Relaxed structures: amorphous SiO2/HfO2 with an oxide layer of 50% Ti and 50% W

Each slab has the added oxide between SiO2 below and HfO2 above. Learned potentials melted, quenched and relaxed it. DFT then relaxed only its middle, for up to 12 steps.

A slab (Hf24O116Si24Ti4W4), relaxed in r2SCAN:
172
Lattice="10.5 0 0 0 10.5 0 0 0 30" pbc="T T F"
O 8.393 4.509 5.17
O 8.244 7.063 5.16
O 7.973 9.884 5.245
O 0.347 5.81 5.381
O 7.394 2.097 5.513
O 5.726 4.216 5.645
O 3.001 4.612 5.674
Si 9.213 5.822 5.697
O 9.852 1.128 5.848
Si 7.237 3.66 5.949
Si 8.248 0.815 6.021
Si 8.273 8.459 6.002
O 0.649 3.451 6.092
Si 1.443 4.853 6.185
O 4.195 2.248 6.282
Si 4.308 3.884 6.369
O 9.821 8.393 6.438
Si 0.405 1.994 6.729
O 1.873 1.411 6.979
O 1.326 9.439 7.248
O 9.158 5.789 7.324
Si 3.43 1.327 7.369
O 7.431 8.527 7.417
O 3.8 10.243 7.474
O 7.784 0.582 7.575
O 7.485 3.846 7.562
O 1.698 5.361 7.715
Si 0.031 8.687 7.841
O 4.382 4.26 7.972
O 3.086 7.684 8.036
O 10.147 2.132 8.124
Si 2.68 9.255 8.096
Si 8.338 4.94 8.42
Si 7.905 9.722 8.456
Si 1.965 6.646 8.655
O 0.535 7.417 8.711
O 3.798 1.893 8.841
O 9.495 9.501 8.785
O 7.353 5.947 9.191
Si 4.458 3.306 9.333
Si 10.246 2.882 9.549
O 9.205 4.132 9.519
O 2.235 9.617 9.677
O 7.023 9.685 9.794
O 5.93 3.16 10.039
O 1.153 3.577 9.951
O 2.483 6.029 10.003
O 9.949 1.674 10.563
O 3.599 3.845 10.603
Si 2.179 4.59 10.679
Si 7 6.362 10.705
O 5.484 6.943 10.802
O 7.989 7.595 11.146
Si 7.435 9.134 11.291
Si 2.151 9.217 11.269
Si 6.651 3.447 11.482
O 1.21 7.894 11.513
O 7.134 4.993 11.591
O 3.661 8.817 11.634
O 7.871 2.417 11.737
Si 9.018 1.278 11.818
O 8.523 10.23 11.78
Si 4.92 7.895 12.023
O 1.627 5.133 12.097
O 6.134 8.986 12.251
O 1.54 10.403 12.257
Si 1.107 6.625 12.526
O 5.661 3.133 12.751
O 10.065 6.45 12.996
O 9.988 1.382 13.123
O 4.543 6.882 13.211
Si 0.752 0.469 13.586
O 6.819 0.797 13.607
O 4.006 1.336 13.94
O 1.957 7.04 13.854
W 5.688 1.91 14.179
O 2.908 9.35 14.478
Ti 9.697 5.783 14.637
O 0.151 9.765 14.566
O 0.213 4.278 14.663
O 1.5 1.357 14.811
Ti 3.715 6.452 14.826
O 7.798 6.169 14.87
O 3.219 4.748 15.1
Ti 1.479 8.41 15.138
O 6.532 3.287 15.289
Hf 3.358 0.35 15.664
O 0.036 6.945 15.704
O 5.213 6.954 15.734
O 5.481 0.878 15.935
Hf 1.639 3.675 15.875
O 7.152 8.791 15.971
O 8.608 1.567 16.244
W 7.043 6.939 16.322
O 2.661 7.411 16.26
Hf 10.493 0.601 16.565
W 7.771 3.11 16.626
O 8.979 4.402 16.623
O 1.681 9.823 16.654
O 3.323 2.352 16.813
O 4.124 9.601 17.17
O 0.6 2.313 17.285
O 1.311 4.92 17.281
O 8.548 6.935 17.34
Hf 6.123 9.868 17.253
O 6.389 5.487 17.36
Hf 10.319 6.085 17.871
Ti 2.679 8.436 17.862
O 6.999 2.826 18.164
O 6.176 8.009 18.279
O 10.143 10.402 18.276
O 0.899 7.752 18.393
W 3.78 2.722 18.56
O 4.277 4.405 18.845
O 7.074 10.474 18.876
O 3.631 7.249 18.95
Hf 5.498 6.151 19.051
O 4.932 1.568 19.246
O 9.722 4.754 19.246
O 2.315 2.384 19.408
O 2.592 9.572 19.452
Hf 0.161 2.466 19.621
O 8.985 8.359 19.673
Hf 0.211 9.167 19.821
O 7.273 6.12 19.9
O 8.668 2.418 20.098
Hf 7.13 8.656 20.191
Hf 6.826 1.63 20.284
O 0.373 0.608 20.626
Hf 8.217 4.562 20.628
Hf 3.452 8.331 20.71
O 6.381 3.579 20.791
O 5.362 7.531 20.78
O 1.62 7.725 21.028
O 0.695 3.439 21.097
O 6.44 10.384 21.314
O 7.605 7.982 22.04
O 9.988 8.995 22.069
O 9.266 4.931 22.306
O 4.223 5.377 22.527
Hf 0.148 0.408 22.601
O 6.853 1.996 22.636
O 6.751 5.443 22.646
O 4.24 1.998 22.687
O 9.56 2.1 22.665
O 4.29 8.847 22.651
O 1.468 5.47 22.87
Hf 0.799 7.466 22.853
Hf 5.73 3.724 23.023
Hf 0.398 3.668 23.13
Hf 5.836 7.257 23.053
O 1.54 1.811 23.195
Hf 5.637 0.437 23.366
O 1.562 9.415 23.4
Hf 8.411 8.679 23.724
O 6.436 9.206 23.855
Hf 8.322 5.371 24.048
O 9.715 7.103 24.06
O 9.15 0.078 24.163
Hf 8.19 2.058 24.201
Hf 3.016 5.473 24.172
Hf 3.116 2.194 24.334
Hf 3.256 8.82 24.309
O 7.084 3.81 24.531
O 4.363 3.794 24.563
O 7.285 7.045 24.55
O 4.441 7.085 24.572
O 1.987 7.229 24.614
O 9.559 3.727 24.683
O 1.885 3.803 24.735
O 3.817 0.275 24.758
O 6.574 1.114 24.941

A slab (Hf24O116Si24Ti4W4), relaxed in r2SCAN:
172
Lattice="10.5 0 0 0 10.5 0 0 0 30" pbc="T T F"
O 4.413 2.258 5.355
O 3.94 5.146 5.405
O 2.058 3.404 5.544
O 4.41 7.723 5.659
O 5.436 10.142 5.747
O 2.868 0.084 5.816
O 1.858 6.798 5.814
Si 3.628 3.621 5.889
O 9.622 7.086 5.863
O 7.02 7.79 6.021
Si 4.308 0.776 6.104
O 0.536 1.276 6.053
Si 3.434 6.524 6.141
O 0.703 9.109 6.234
Si 5.616 8.594 6.31
O 10.113 3.799 6.385
Si 0.883 2.815 6.473
O 7.891 5.193 6.494
Si 0.564 7.515 6.491
Si 8.194 6.815 6.615
Si 1.424 10.497 6.552
O 8.135 2.381 7.206
Si 8.693 3.921 7.158
O 3.928 3.719 7.478
O 4.317 1.161 7.696
O 3.536 6.479 7.751
O 5.439 8.671 7.927
O 1.507 2.741 7.989
O 0.491 7.145 8.087
O 1.609 0.13 8.174
O 6.822 0.281 8.224
O 8.406 7.182 8.195
Si 4.563 2.6 8.432
Si 7.302 1.797 8.49
O 6.127 2.892 8.53
O 8.848 4.271 8.719
Si 1.221 1.483 8.976
Si 9.74 7.282 9.134
Si 6.03 9.64 9.077
O 10.115 1.358 9.34
Si 3.67 6.495 9.349
O 5.141 6.056 9.908
O 3.295 7.966 9.94
O 7.729 1.889 10.004
O 4.171 2.462 10.006
O 10.033 8.632 9.966
O 4.815 10.118 9.989
O 2.581 5.55 10.093
O 7.097 9.055 10.187
Si 8.833 4.681 10.255
O 9.668 6.084 10.254
O 1.773 1.912 10.437
Si 9.207 1.91 10.562
O 7.332 4.867 10.785
Si 3.758 9.21 10.84
O 9.525 3.435 11.018
Si 6.097 5.795 11.196
O 2.67 10.313 11.151
Ti 3.377 1.518 11.372
Si 10.307 8.558 11.571
Ti 1.851 5.931 11.707
Si 7.302 8.61 11.746
O 8.954 0.916 11.815
O 6.663 7.146 11.827
O 0.8 7.36 11.931
O 1.121 4.372 12.143
O 8.838 8.428 12.224
O 4.403 8.683 12.234
O 0.477 9.875 12.209
O 5.298 5.138 12.47
O 4.632 0.762 12.661
Si 10.107 0.554 12.84
O 6.715 9.593 12.91
O 0.374 1.917 13.09
O 2.863 2.556 13.078
Si 1.356 3.162 13.142
O 3.03 6.233 13.074
Si 5.097 9.825 13.228
O 9.406 4.644 13.735
W 4.507 5.735 14.075
O 9.632 0.028 14.302
O 1.314 3.695 14.695
O 5.875 6.689 14.703
O 4.828 9.457 14.76
O 4.387 4.182 14.868
W 10.2 4.818 15.233
O 1.218 8.807 15.228
Hf 3.152 2.524 15.336
O 0.797 6.237 15.318
Ti 8.125 9.893 15.525
O 1.852 1.064 15.629
O 3.588 6.688 15.62
Ti 0.557 10.345 15.616
O 7.286 0.868 15.787
O 4.703 1.781 16.133
O 7.11 8.624 16.121
O 8.826 5.616 16.206
Hf 5.144 8.055 16.21
Hf 1.904 7.457 16.533
O 9.923 3.494 16.609
O 9.62 9.925 16.737
O 7.005 3.444 16.898
O 3.331 8.883 16.962
O 2.686 3.598 17.081
Hf 6.202 1.52 17.33
W 8.419 4.266 17.571
O 1.72 6.027 18.171
O 5.231 7.597 18.197
O 1.016 8.477 18.202
O 8.031 0.672 18.448
O 4.642 0.421 18.456
O 1.247 0.553 18.529
O 7.954 5.697 18.534
W 2.63 4.413 18.667
O 4.336 5.068 18.682
Hf 2.868 9.778 18.676
Hf 9.701 9.755 18.848
O 8.191 8.515 18.868
O 8.87 3.321 19.063
O 6.184 2.571 19.168
O 1.005 3.665 19.32
O 3.228 2.931 19.797
Hf 4.635 6.737 19.838
O 3.051 8.238 19.928
Hf 7.976 1.786 20.03
Hf 1.163 7.171 20.027
Hf 4.735 1.571 20.117
Hf 1.291 1.851 20.052
Hf 8.319 7.006 20.068
O 9.892 0.85 20.417
O 10.201 8.527 20.392
O 2.906 0.515 20.534
O 2.771 5.738 20.523
O 10.024 5.944 20.49
O 6.449 6.226 20.588
O 6.434 0.573 20.678
O 1.185 1.823 22.2
O 4.686 1.82 22.197
O 8.187 1.82 22.198
O 1.185 7.073 22.207
O 4.685 7.071 22.202
O 8.19 7.07 22.205
O 1.188 4.547 22.399
O 4.686 4.546 22.398
O 8.189 4.545 22.397
O 1.188 9.796 22.397
O 4.688 9.795 22.394
O 8.192 9.794 22.397
Hf 2.938 0.41 22.682
Hf 6.44 0.408 22.682
Hf 9.939 0.41 22.684
Hf 2.937 5.661 22.69
Hf 6.439 5.659 22.688
Hf 9.938 5.661 22.691
Hf 1.187 3.073 23.785
Hf 4.687 3.071 23.783
Hf 8.188 3.071 23.784
Hf 1.188 8.326 23.79
Hf 4.689 8.324 23.786
Hf 8.19 8.323 23.788
O 2.94 1.779 24.153
O 6.438 1.779 24.151
O 9.935 1.778 24.156
O 2.937 4.219 24.213
O 6.438 4.219 24.211
O 9.938 4.218 24.213
O 2.943 7.03 24.162
O 6.435 7.031 24.157
O 9.936 7.028 24.166
O 2.937 9.472 24.21
O 6.44 9.472 24.209
O 9.94 9.47 24.213

A slab (Hf24O116Si24Ti4W4), relaxed in r2SCAN:
172
Lattice="10.5 0 0 0 10.5 0 0 0 30" pbc="T T F"
O 0.461 9.756 5.23
O 0.655 1.933 5.336
O 9.621 7.134 5.425
O 3.019 0.403 5.663
O 9.746 4.379 5.729
Si 1.363 0.512 5.839
Si 9.87 8.713 5.924
O 8.379 9.39 5.914
Si 10.28 2.947 6.32
O 5.738 10.232 6.343
Si 9.252 5.818 6.373
Si 4.124 10.233 6.72
O 7.651 5.815 6.779
O 3.642 8.702 6.781
O 8.962 2.128 6.858
O 4.944 6.432 6.857
Si 7.14 9.61 6.971
O 2.16 6.698 7.32
O 0.056 8.493 7.377
O 1.25 0.537 7.456
Si 3.674 7.267 7.492
O 0.745 3.134 7.636
Si 6.43 6.566 7.571
O 6.796 8.162 7.634
O 10.139 5.967 7.729
Si 0.728 7.141 7.972
O 7.773 0.113 8.084
O 4.055 0.388 8.214
Si 8.644 1.46 8.31
Si 0.999 1.764 8.493
O 10.047 1.354 9.142
O 6.143 5.999 9.093
O 3.961 7.389 9.087
O 7.665 2.464 9.156
O 2.29 1.964 9.422
Si 3.797 1.352 9.48
O 4.966 2.492 9.475
O 0.918 7.542 9.518
Si 5.114 6.787 10.11
Si 6.442 2.397 10.198
O 8.903 7.881 10.47
Si 0.004 7.947 10.777
O 3.898 0.555 10.89
O 6.32 7.555 10.898
O 6.467 0.951 10.974
O 4.218 6.216 11.338
O 0.274 9.442 11.326
O 6.505 3.547 11.357
Si 7.802 7.361 11.545
Si 5.171 0.577 11.906
O 0.499 1.52 11.934
O 0.351 6.804 11.861
O 8.423 5.92 12.108
O 0.047 4.152 12.207
Si 0.348 10.499 12.534
Si 9.978 5.65 12.589
O 5.296 9.648 12.585
Si 0.544 2.793 12.925
O 7.631 8.289 12.857
O 5.048 1.786 13.004
Ti 5.815 3.432 13.046
Si 4.186 6.222 12.984
O 4.587 4.702 13.385
O 1.637 10.137 13.447
O 9.513 0.093 13.509
Si 6.162 8.621 13.485
O 2.059 2.759 13.62
O 2.717 6.522 13.629
O 5.28 7.257 13.586
O 10.12 2.515 14.243
O 10.321 5.852 14.155
O 7.044 3.591 14.37
Si 9.475 1.101 14.798
Ti 1.398 6.452 14.898
O 6.506 9.345 14.869
O 0.438 8.297 15.142
Ti 1.892 9.7 15.207
O 1.804 4.63 15.431
O 8.048 1.48 15.471
W 2.257 2.919 15.488
O 3.235 8.642 15.528
Si 7.493 2.987 15.801
O 10.432 0.498 15.931
O 2.443 0.911 15.891
O 3.898 3.1 16.043
O 8.793 3.857 16.393
Ti 6.729 9.114 16.638
O 9.447 6.443 16.652
O 1.649 6.895 16.714
O 5.631 7.824 16.947
W 10.218 8 16.914
O 8.712 8.972 16.918
O 1.113 2.627 16.967
O 6.425 3.146 16.965
O 4.27 5.638 17.17
Hf 3.642 7.518 17.296
O 1.326 9.519 17.261
O 5.943 10.493 17.441
W 1.123 0.823 17.581
Hf 4.786 3.915 17.868
W 9.209 4.742 17.936
O 0.511 4.898 17.897
O 7.779 5.663 18.55
O 10.208 0.781 18.705
O 10.472 7.819 18.718
O 3.631 9.071 18.724
O 2.365 1.103 18.89
Hf 4.86 0.176 19.035
O 4.644 2.126 18.973
O 9.155 3.303 19.051
O 2.984 3.998 19.077
O 2.988 6.806 19.199
Hf 1.589 5.428 19.518
O 6.591 7.997 19.549
O 5.751 4.309 19.679
O 9.994 5.619 20.042
O 6.625 0.579 20.078
Hf 6.651 6.067 20.308
Hf 2.884 2.582 20.506
Hf 6.537 2.615 20.648
Hf 3.228 8.193 20.642
Hf 10.243 0.323 20.677
Hf 10.078 7.692 20.706
O 1.017 9.306 20.694
O 8.824 9.441 20.813
O 1.29 3.952 20.873
O 4.702 9.621 20.932
Hf 9.661 3.803 21.015
Hf 6.764 9.211 21.002
O 7.768 4.372 21.112
O 8.609 1.841 21.244
O 1.429 6.842 21.237
O 4.852 6.843 21.247
O 1.278 1.501 21.29
O 8.198 6.996 21.34
O 4.722 2.042 21.367
O 3.062 2.938 22.905
O 6.564 2.939 22.905
O 10.065 2.936 22.907
O 3.065 8.188 22.903
O 6.567 8.189 22.902
O 10.067 8.189 22.901
O 3.064 0.411 23.098
O 6.566 0.413 23.099
O 10.064 0.41 23.101
O 3.065 5.661 23.1
O 6.562 5.661 23.1
O 10.062 5.661 23.102
Hf 1.314 1.525 23.389
Hf 4.815 1.526 23.387
Hf 8.316 1.526 23.39
Hf 1.313 6.775 23.385
Hf 4.814 6.776 23.386
Hf 8.312 6.775 23.387
Hf 3.064 4.188 24.49
Hf 6.562 4.189 24.489
Hf 10.063 4.189 24.491
Hf 3.064 9.439 24.487
Hf 6.565 9.44 24.487
Hf 10.064 9.436 24.488
O 1.315 0.084 24.915
O 4.814 0.085 24.912
O 8.313 0.085 24.916
O 1.314 2.893 24.862
O 4.813 2.892 24.86
O 8.315 2.894 24.862
O 1.314 5.334 24.913
O 4.813 5.335 24.914
O 8.31 5.335 24.916
O 1.313 8.143 24.856
O 4.816 8.145 24.857
O 8.314 8.144 24.858

A slab (Hf24O116Si24Ti4W4), relaxed in r2SCAN:
172
Lattice="10.5 0 0 0 10.5 0 0 0 30" pbc="T T F"
O 3.448 8.718 5.243
O 0.634 7.739 5.398
O 6.03 9.548 5.373
O 8.596 8.468 5.732
O 4.009 0.845 5.84
O 7.993 0.663 6.005
Si 2.166 7.961 5.969
Si 4.506 9.771 5.955
O 9.42 3.087 6.123
Si 7.485 9.611 6.146
O 9.349 5.873 6.215
O 2.666 6.396 6.195
O 3.148 3.468 6.307
Si 9.773 7.464 6.288
O 10.472 0.589 6.389
Si 9.185 1.55 6.683
Si 3.411 1.947 6.902
Si 9.834 4.478 6.928
Si 2.521 4.906 6.903
O 0.948 4.583 7.077
O 1.863 9.152 7.084
Si 1.078 0.036 7.445
O 2.069 1.305 7.56
O 4.611 9.432 7.552
O 7.209 9.273 7.709
O 10.144 7.732 7.864
O 4.399 2.02 8.2
O 8.902 1.745 8.283
O 3.348 5.159 8.261
O 9.188 4.302 8.417
Si 5.838 8.989 8.507
O 0.243 10.16 8.785
O 5.655 7.423 8.895
Si 10.253 8.669 9.218
Si 8.754 3.019 9.269
Si 3.989 1.968 9.781
O 7.228 3.279 9.752
Si 3.265 4.917 9.83
O 5.83 9.82 9.889
O 8.913 8.706 10.122
O 3.25 3.342 10.175
O 0.932 8.169 10.235
O 1.835 5.48 10.273
O 3.071 0.77 10.424
Si 5.756 6.691 10.357
O 4.539 5.643 10.466
O 9.592 2.77 10.64
O 7.2 5.99 10.621
O 5.333 1.844 10.653
Si 6.447 2.882 11.096
O 9.852 5.793 11.082
O 9.278 0.316 11.471
Si 0.89 5.673 11.539
O 5.495 7.81 11.502
Si 5.876 9.385 11.464
Si 8.389 6.129 11.747
Si 8.797 9.15 11.748
Si 1.078 8.407 11.846
Si 3.243 0.147 11.914
Si 9.1 1.808 11.868
O 5.793 3.98 12.074
O 7.512 2.222 12.185
O 2.299 9.402 12.159
O 7.269 9.721 12.153
O 4.74 10.209 12.266
O 1.404 6.922 12.431
O 8.343 7.583 12.363
O 1.125 4.347 12.491
O 10.271 8.979 12.543
O 8.239 4.952 12.89
O 2.905 1.293 13.1
O 9.809 2.287 13.275
Hf 6.798 3.95 13.739
Ti 0.372 3.602 13.873
O 4.489 3.401 14.245
W 3.492 2.089 14.67
O 4.805 0.739 14.902
O 6.314 5.397 14.928
O 1.71 2.857 15.016
O 10.23 4.91 14.95
O 6.999 2.259 15.197
Si 6.198 0.915 15.702
O 7.007 9.959 15.797
O 8.116 7.287 16.303
O 3.457 2.2 16.559
Ti 9.866 5.43 16.611
O 4.574 6.98 16.662
O 8.198 4.488 16.796
Hf 6.4 5.859 16.79
O 0.162 6.978 16.987
Ti 1.789 2.693 17.127
W 7.669 8.83 17.108
O 5.981 1.33 17.243
Ti 7.439 2.812 17.192
O 1.018 1.16 17.288
O 8.727 1.57 17.294
O 5.739 4.091 17.417
O 0.49 4.153 17.46
O 9.372 9.243 17.638
O 6.41 7.833 17.959
O 2.425 7.914 18.021
W 4.175 7.851 18.197
O 4.557 9.643 18.168
Hf 10.054 0.567 18.502
Hf 0.441 7.584 18.843
O 7.238 9.929 18.796
O 2.002 3.08 18.987
O 7.065 5.66 18.987
O 9.705 5.695 18.991
O 7.154 2.667 19.117
O 4.435 6.07 19.069
Hf 5.538 0.716 19.197
O 0.894 9.598 19.223
O 10.028 2.572 19.344
O 1.587 5.809 19.307
O 4.611 2.49 19.36
W 0.34 4.258 19.548
Hf 5.546 4.295 19.48
O 9.221 7.899 20.1
O 3.883 8.091 20.235
O 3.897 0.457 20.413
O 9.19 0.549 20.398
Hf 8.129 6.072 20.53
Hf 3.013 2.434 20.643
Hf 3.048 6.19 20.64
Hf 7.935 9.391 20.646
Hf 2.395 9.611 20.622
Hf 8.335 2.46 20.688
O 9.378 4.3 20.871
O 3.948 4.354 20.875
O 6.685 0.734 21.024
O 1.552 0.917 21.142
O 1.379 4.097 21.106
O 6.817 4.251 21.136
O 1.504 7.72 21.064
O 6.868 7.714 21.124
O 2.67 2.523 22.744
O 7.92 2.513 22.745
O 2.672 6.011 22.738
O 7.921 6.015 22.742
O 2.672 9.514 22.743
O 7.922 9.509 22.744
O 0.142 2.517 22.935
O 5.394 2.512 22.937
O 0.145 6.015 22.931
O 5.396 6.012 22.935
O 0.148 9.518 22.937
O 5.396 9.511 22.935
Hf 1.26 0.768 23.227
Hf 6.511 0.762 23.228
Hf 1.263 4.266 23.225
Hf 6.511 4.264 23.227
Hf 1.263 7.764 23.223
Hf 6.514 7.762 23.228
Hf 3.926 2.514 24.326
Hf 9.176 2.514 24.328
Hf 3.927 6.012 24.323
Hf 9.179 6.013 24.325
Hf 3.927 9.511 24.325
Hf 9.178 9.512 24.326
O 2.634 0.77 24.697
O 7.883 0.763 24.698
O 2.635 4.27 24.7
O 7.886 4.267 24.698
O 2.635 7.763 24.694
O 7.886 7.764 24.701
O 10.328 7.763 24.747
O 5.074 0.761 24.75
O 10.324 0.765 24.753
O 5.076 4.263 24.751
O 10.327 4.265 24.75
O 5.076 7.762 24.751

A slab (Hf24O116Si24Ti4W4), relaxed in r2SCAN:
172
Lattice="10.5 0 0 0 10.5 0 0 0 30" pbc="T T F"
O 6.463 9.793 5.348
O 0.962 0.732 5.401
O 8.982 10.395 5.409
O 3.79 0.089 5.629
O 9.45 2.54 5.649
O 8.366 7.775 5.586
O 7.145 3.904 5.729
Si 7.912 9.303 5.927
Si 9.97 1.032 6.009
O 9.337 5.275 5.959
O 4.889 5.607 6.032
O 4.597 8.189 6.076
Si 5.062 9.721 6.186
Si 2.286 0.317 6.265
O 4.737 3.018 6.272
Si 8.681 3.822 6.296
Si 5.747 4.28 6.463
Si 9.066 6.73 6.641
Si 4.341 6.861 6.937
O 0.046 7.358 6.971
O 1.889 9.407 6.977
O 2.49 1.681 7.139
O 2.732 6.909 7.282
Si 3.699 2.698 7.462
Si 1.471 7.931 7.534
O 9.979 0.842 7.625
O 7.829 9.237 7.561
O 5.452 10.163 7.725
O 8.748 3.639 7.916
O 8.011 6.479 7.9
O 3.157 4.156 8.002
O 6.177 4.528 8.014
O 5.326 6.929 8.246
O 0.675 4.201 8.64
Si 6.609 5.971 8.621
Si 6.807 9.943 8.615
O 4.516 2.015 8.68
O 7.753 0.702 9.09
Si 9.38 0.828 9.129
O 1.154 8.092 9.126
Si 9.74 3.7 9.165
Si 2.16 4.109 9.289
O 9.769 2.234 9.844
O 10.085 10.114 9.927
O 6.219 9.403 10.045
O 2.519 2.718 10.112
Si 4.083 2.193 10.227
O 9.278 4.873 10.155
O 6.854 5.956 10.2
O 2.398 5.341 10.295
Si 0.527 8.889 10.387
O 4.472 0.802 10.931
O 4.85 3.377 11.025
Si 7.982 5.156 11.041
O 1.821 9.402 11.231
Si 5.432 10.046 11.338
O 10.128 7.954 11.372
O 7.412 3.711 11.463
Si 2.111 5.636 11.856
O 4.371 9.002 11.969
Si 5.953 3.561 12.178
O 0.531 5.644 12.165
O 2.719 7.071 12.215
Si 2.838 8.662 12.246
O 8.438 6.092 12.296
Si 9.931 6.779 12.478
O 6.515 10.439 12.473
O 2.732 4.479 12.794
O 5.846 4.928 13.053
O 6.001 2.355 13.217
O 0.508 2.966 13.383
Si 6.724 0.987 13.717
O 2.28 9.12 13.74
O 8.291 1.255 14.019
O 3.026 1.912 13.979
O 10.068 7.243 14.005
W 2.135 3.355 14.186
Ti 7.155 5.089 14.335
O 8.651 4.143 14.365
Hf 9.688 2.426 14.805
O 5.368 8.282 14.883
O 0.508 0.596 15.09
O 5.932 0.558 15.062
O 7.526 6.704 15.065
W 1.611 9.743 15.319
O 3.062 4.445 15.473
O 1.048 3.098 15.818
O 6.34 4.224 15.839
Hf 9.503 7.094 15.896
W 6.498 8.137 16.174
O 0.614 8.58 16.212
O 8.296 8.686 16.311
O 3.045 10.069 16.29
Hf 4.88 0.711 16.721
O 3.403 2.071 16.709
O 8.692 2.667 16.659
Ti 2.662 3.582 17.039
O 0.242 5.978 16.952
O 8.318 5.421 17.117
W 7.466 3.884 17.209
O 6.013 6.954 17.392
O 5.796 9.466 17.43
O 6.113 2.129 17.533
O 1.438 3.719 18.531
O 3.989 3.735 18.699
O 1.459 0.442 18.814
O 3.744 7.457 18.834
O 9.417 0.502 18.942
O 4.401 0.773 18.875
O 6.736 4.125 18.935
Hf 10.48 5.832 18.886
O 9.197 7.567 18.915
O 9.433 3.836 18.957
O 1.15 7.551 18.966
Ti 5.278 2.439 19.228
Hf 5.452 8.273 19.162
Hf 0.275 2.143 19.251
Hf 0.244 9.28 19.302
O 6.606 6.845 20.03
O 7.051 9.306 20.075
Hf 2.932 0.434 20.341
O 6.879 2.063 20.314
Hf 8.085 0.43 20.428
Hf 8.13 3.854 20.429
Hf 2.811 4.035 20.376
O 1.427 5.548 20.364
Hf 2.636 7.335 20.402
Ti 8.149 7.557 20.453
O 1.666 2.198 20.652
O 1.681 9.284 20.7
O 9.089 5.731 20.77
O 4.251 9.178 20.771
O 9.414 2.232 20.892
O 4.204 2.293 20.875
O 3.935 5.664 20.934
O 9.449 9.241 20.908
O 2.972 0.467 22.527
O 8.225 0.472 22.512
O 2.973 3.956 22.534
O 8.225 3.968 22.513
O 2.975 7.454 22.526
O 8.227 7.466 22.51
O 0.25 0.469 22.722
O 5.495 0.468 22.71
O 0.25 3.967 22.725
O 5.497 3.966 22.716
O 0.253 7.469 22.717
O 5.499 7.465 22.706
Hf 4.378 2.216 23.012
Hf 9.634 2.219 23.004
Hf 4.38 5.714 23.011
Hf 9.636 5.719 23
Hf 4.382 9.215 23.004
Hf 9.637 9.218 23.002
Hf 1.717 0.464 24.113
Hf 6.966 0.469 24.095
Hf 1.716 3.963 24.117
Hf 6.969 3.969 24.098
Hf 1.717 7.464 24.111
Hf 6.968 7.468 24.093
O 0.565 2.216 24.541
O 3.009 2.209 24.491
O 5.817 2.218 24.532
O 8.256 2.222 24.47
O 0.565 5.719 24.538
O 3.008 5.713 24.486
O 5.818 5.722 24.532
O 8.257 5.722 24.465
O 0.566 9.216 24.539
O 3.009 9.21 24.474
O 5.817 9.218 24.525
O 8.256 9.219 24.462
